Relaxed point defects in SiO2 (P3221)

Each is one defect in a periodic cell, named by the atoms that it adds and removes. Nearby atoms may have rearranged, and its site needn't be the most stable one. Unless it was free, the lattice is the bulk crystal's, which may come from another functional.

One interstitial Fe atom (FeO48Si24, charge +3, atomic moments summing to 4.8 μB), loosely relaxed in r2SCAN:
73
Lattice="-4.9231 -8.527 0 -9.8461 0 0 0 0 -10.8369" pbc="T T T"
Si -8.554 -6.225 -10.829
Si -6.17 -2.156 -10.786
O -12.083 -5.727 -10.206
O -4.738 -1.858 -10.152
O -7.113 -6.039 -10.106
O -9.526 -1.722 -10.146
Fe -8.519 -0.003 -9.94
O -2.188 -2.51 -9.771
O -4.601 -6.811 -9.722
O -9.665 -6.675 -9.718
O -7.156 -2.805 -9.668
Si -11.096 -6.373 -9.084
Si -6.12 -6.548 -8.962
Si -8.573 -2.518 -8.988
Si -3.625 -2.314 -9.043
O -11.904 -7.802 -8.678
O -6.5 -7.995 -8.387
O -4.045 -3.729 -8.395
O -9.236 -3.751 -8.301
O -8.423 -1.11 -8.105
O -3.536 -1.167 -7.921
O -5.896 -5.456 -7.829
O -11.06 -5.509 -7.742
Si -4.937 -4.325 -7.173
Si -7.51 -0.003 -7.245
Si -2.605 -0.043 -7.237
Si -10.142 -4.351 -7.068
O -8.473 -7.376 -6.7
O -13.394 -7.513 -6.5
O -11.044 -3.165 -6.494
O -5.86 -3.17 -6.537
O -6.389 -0.648 -6.345
O -3.992 -4.975 -6.043
O -9.147 -4.949 -5.968
O -1.703 -0.638 -6.046
Si -5.916 -1.956 -5.479
Si -8.508 -6.344 -5.449
Si -1.164 -1.995 -5.366
Si -13.399 -6.353 -5.336
O -7.005 -6.105 -4.921
O -9.488 -1.757 -4.872
O -4.492 -1.628 -4.81
O -11.917 -6.247 -4.716
O -6.989 -2.282 -4.32
O -9.421 -6.906 -4.23
O -4.567 -6.777 -4.156
O -2.079 -2.44 -4.117
Si -6.091 -6.538 -3.666
Si -8.468 -2.181 -3.697
Si -10.843 -6.571 -3.558
Si -3.581 -2.193 -3.589
O -4.225 -3.586 -3.069
O -6.625 -7.892 -2.977
O -8.897 -3.562 -2.99
O -11.312 -7.876 -2.684
O -10.782 -5.352 -2.506
O -6.132 -5.357 -2.55
O -8.466 -1.021 -2.532
O -3.547 -1.161 -2.339
Si -5.224 -4.178 -1.971
Si -9.853 -4.205 -1.865
Si -7.532 -8.493 -1.794
Si -7.509 -0.001 -1.789
O -6.133 -3.013 -1.296
O -10.806 -3.064 -1.217
O -8.471 -7.372 -1.114
O -13.35 -7.424 -0.928
O -4.325 -4.785 -0.736
O -8.973 -4.809 -0.639
O -1.587 -0.537 -0.637
O -6.979 -0.724 -0.352
Si -1.196 -1.986 -0.073
Si -3.655 -6.012 -0.046
